Relaxed structures: Fm-3m Cu(111) on C2/m In2Ge2O7(010)

6 cells of Cu(111) on 1 of In2Ge2O7(010), with [01-1] along [001]; the film is strained by +0.5% and −3.0% in the plane and +0.9% along its normal. The learned potential PET-MAD placed the film on the substrate, for up to three pairs of terminations. DFT then relaxed up to 6 Å on each side of the interface, with the rest of the substrate held and the rest of the film rigid, and the same atoms of each slab alone.

The interface (Cu36Ge10In10O35), relaxed in r2SCAN+rVV10:
91
Lattice="4.9385 0 0 -1.428 6.5385 0 0 0 46.08" pbc="T T F"
O 0.713 1.854 6.542
O 2.793 4.686 6.538
In -0.715 3.272 6.753
O 2.47 0.001 7.622
Ge 1.623 1.478 8.007
Ge 1.888 5.064 8.007
O 2.998 2.545 8.303
O 0.512 3.999 8.304
O 0.666 1.473 9.49
O 2.844 5.066 9.489
In -0.714 3.271 9.904
In 4.938 0.001 10.847
O 3.551 1.701 11.132
O -0.042 4.838 11.133
O 1.216 0.591 12.567
Ge 2.546 1.733 12.567
O 1.755 3.269 12.567
Ge 0.964 4.805 12.567
O 2.294 5.948 12.567
O 3.518 1.696 14.031
O -0.007 4.842 14.031
In 0 0 14.271
In -0.714 3.269 15.266
O 0.707 1.573 15.507
O 2.804 4.966 15.507
O 2.469 0 16.971
Ge 1.678 1.536 16.971
O 3.009 2.679 16.971
O 0.502 3.86 16.971
Ge 1.832 5.003 16.971
O 0.707 1.573 18.435
O 2.804 4.966 18.435
In -0.714 3.269 18.676
In 0 0 19.671
O 3.518 1.696 19.911
O -0.007 4.842 19.911
O 1.216 0.591 21.375
Ge 2.546 1.733 21.375
O 1.755 3.269 21.375
Ge 0.964 4.805 21.375
O 2.294 5.948 21.375
O 3.528 1.7 22.823
O -0.001 4.854 22.828
In 3.487 6.528 23.095
In -0.691 3.27 24.032
O 0.685 1.572 24.334
O 2.874 4.926 24.357
O 2.725 0.075 25.444
Ge 1.73 1.446 25.734
O 2.963 2.711 25.73
O 0.437 3.981 25.753
Ge 1.867 5.009 25.802
O 0.832 1.454 27.231
In -0.681 3.126 27.323
O 2.582 4.967 27.418
Cu 1.513 1.214 29.129
Cu 1.453 5.528 29.104
Cu -1.04 5.546 29.205
Cu 3.975 1.211 29.399
Cu 2.704 3.355 29.466
Cu 0.242 3.426 29.597
Cu 0.223 6.272 31.197
Cu 2.681 6.255 31.323
Cu 0.348 1.882 31.438
Cu 2.78 1.906 31.417
Cu 1.505 4.121 31.474
Cu 3.944 4.138 31.508
Cu 0.418 0.434 33.438
Cu 2.873 0.442 33.425
Cu 1.576 2.628 33.497
Cu 4.045 2.626 33.48
Cu 0.273 4.833 33.485
Cu 2.732 4.832 33.51
Cu 1.659 1.198 35.537
Cu 4.128 1.198 35.537
Cu 0.36 3.378 35.537
Cu 2.829 3.378 35.537
Cu -0.939 5.557 35.537
Cu 1.53 5.557 35.537
Cu 0.419 1.933 37.584
Cu 2.888 1.933 37.584
Cu -0.88 4.113 37.584
Cu 1.589 4.113 37.584
Cu 0.29 6.292 37.584
Cu 2.759 6.292 37.584
Cu 0.484 0.496 39.628
Cu 2.954 0.496 39.628
Cu 1.655 2.675 39.628
Cu 4.124 2.675 39.628
Cu 0.355 4.855 39.628
Cu 2.825 4.855 39.628

The strained slab of Fm-3m Cu(111) alone (Cu36), relaxed in r2SCAN+rVV10:
36
Lattice="4.9385 0 0 -1.428 6.5385 0 0 0 24" pbc="T T F"
Cu 1.516 1.175 6.855
Cu 3.985 1.175 6.855
Cu 0.216 3.355 6.855
Cu 2.685 3.354 6.856
Cu -1.082 5.534 6.855
Cu 1.387 5.534 6.855
Cu 0.295 1.926 8.904
Cu 2.764 1.926 8.905
Cu 1.465 4.106 8.906
Cu 3.934 4.106 8.905
Cu 0.166 6.285 8.906
Cu 2.635 6.285 8.905
Cu 0.376 0.487 10.967
Cu 2.845 0.486 10.967
Cu 1.546 2.666 10.967
Cu 4.016 2.666 10.967
Cu 0.247 4.845 10.967
Cu 2.716 4.846 10.967
Cu 1.629 1.236 13.025
Cu 4.098 1.236 13.025
Cu 0.33 3.416 13.025
Cu 2.799 3.416 13.025
Cu -0.969 5.595 13.025
Cu 1.5 5.595 13.025
Cu 0.389 1.971 15.072
Cu 2.858 1.971 15.072
Cu 1.559 4.15 15.072
Cu 4.029 4.15 15.072
Cu 0.26 6.33 15.072
Cu 2.729 6.33 15.072
Cu 0.455 0.534 17.117
Cu 2.924 0.534 17.117
Cu 1.625 2.713 17.117
Cu 4.094 2.713 17.117
Cu 0.326 4.893 17.117
Cu 2.795 4.893 17.117
